Relaxed structures: Cu(001) on Ta2C(01−12) (anti-CdI2 structure)

The metal film is strained to fit the substrate, and the learned potential PET-MAD placed it. DFT then relaxed the substrate's upper half and the film's two nearest planes, with the rest of the film rigid.

The substrate's slab alone (20 C and 40 Ta atoms), relaxed in r2SCAN+rVV10:
60
Lattice="0 7.2948 0 -12.4113 0 0 0 0 26.2625" pbc="T T F"
Ta -10.859 5.422 5.5
Ta -7.756 5.422 5.5
Ta -4.653 5.422 5.5
Ta -1.55 5.422 5.5
C -9.307 3.929 5.597
C -6.204 3.929 5.597
C -3.102 3.929 5.597
C 0.001 3.929 5.597
Ta -10.858 2.494 6.101
Ta -7.756 2.494 6.101
Ta -4.653 2.494 6.101
Ta -1.55 2.494 6.101
Ta -9.308 0.162 7.157
Ta -6.205 0.162 7.157
Ta -3.102 0.162 7.157
Ta 0.001 0.162 7.157
C -10.859 5.945 7.527
C -7.756 5.945 7.527
C -4.653 5.945 7.527
C -1.551 5.945 7.527
Ta -9.308 4.449 7.847
Ta -6.205 4.449 7.847
Ta -3.102 4.449 7.847
Ta 0.001 4.449 7.847
Ta -10.86 2.131 8.99
Ta -7.757 2.131 8.99
Ta -4.654 2.131 8.99
Ta -1.551 2.131 8.99
C -9.308 0.624 9.308
C -6.206 0.624 9.308
C -3.103 0.624 9.308
C 0 0.624 9.308
Ta -10.86 6.411 9.625
Ta -7.757 6.411 9.625
Ta -4.654 6.411 9.625
Ta -1.551 6.411 9.625
Ta -9.308 4.094 10.77
Ta -6.205 4.094 10.77
Ta -3.102 4.094 10.77
Ta 0.001 4.094 10.77
C -10.859 2.598 11.089
C -7.756 2.598 11.089
C -4.653 2.598 11.089
C -1.551 2.598 11.089
Ta -9.308 1.086 11.457
Ta -6.205 1.086 11.457
Ta -3.102 1.086 11.457
Ta 0 1.086 11.457
Ta -10.858 6.049 12.517
Ta -7.755 6.049 12.517
Ta -4.652 6.049 12.517
Ta -1.55 6.049 12.517
C -12.41 4.615 13.02
C -9.307 4.615 13.02
C -6.204 4.615 13.02
C -3.101 4.615 13.02
Ta -10.859 3.12 13.115
Ta -7.756 3.12 13.115
Ta -4.653 3.12 13.115
Ta -1.55 3.12 13.115

The strained film alone (60 Cu atoms), relaxed in r2SCAN+rVV10:
60
Lattice="0 7.2948 0 -12.4113 0 0 0 0 26.2625" pbc="T T F"
Cu -10.294 0.777 15.318
Cu -7.812 0.777 15.318
Cu -5.329 0.777 15.318
Cu -2.847 0.777 15.318
Cu -0.365 0.777 15.318
Cu -10.294 3.208 15.318
Cu -7.812 3.208 15.318
Cu -5.329 3.208 15.318
Cu -2.847 3.208 15.318
Cu -0.365 3.208 15.318
Cu -10.294 5.64 15.318
Cu -7.812 5.64 15.318
Cu -5.329 5.64 15.318
Cu -2.847 5.64 15.318
Cu -0.365 5.64 15.318
Cu -11.536 1.993 17.114
Cu -9.053 1.993 17.114
Cu -6.571 1.993 17.114
Cu -4.089 1.993 17.114
Cu -1.607 1.993 17.114
Cu -11.536 4.424 17.114
Cu -9.053 4.424 17.114
Cu -6.571 4.424 17.114
Cu -4.089 4.424 17.114
Cu -1.607 4.424 17.114
Cu -11.536 6.856 17.114
Cu -9.053 6.856 17.114
Cu -6.571 6.856 17.114
Cu -4.089 6.856 17.114
Cu -1.607 6.856 17.114
Cu -10.295 0.778 18.974
Cu -7.813 0.778 18.974
Cu -5.331 0.778 18.974
Cu -2.848 0.778 18.974
Cu -0.366 0.778 18.974
Cu -10.295 3.209 18.974
Cu -7.813 3.209 18.974
Cu -5.331 3.209 18.974
Cu -2.848 3.209 18.974
Cu -0.366 3.209 18.974
Cu -10.295 5.641 18.974
Cu -7.813 5.641 18.974
Cu -5.331 5.641 18.974
Cu -2.848 5.641 18.974
Cu -0.366 5.641 18.974
Cu -11.536 1.994 20.754
Cu -9.054 1.994 20.754
Cu -6.572 1.994 20.754
Cu -4.09 1.994 20.754
Cu -1.607 1.994 20.754
Cu -11.536 4.425 20.754
Cu -9.054 4.425 20.754
Cu -6.572 4.425 20.754
Cu -4.09 4.425 20.754
Cu -1.607 4.425 20.754
Cu -11.536 6.857 20.754
Cu -9.054 6.857 20.754
Cu -6.572 6.857 20.754
Cu -4.09 6.857 20.754
Cu -1.607 6.857 20.754
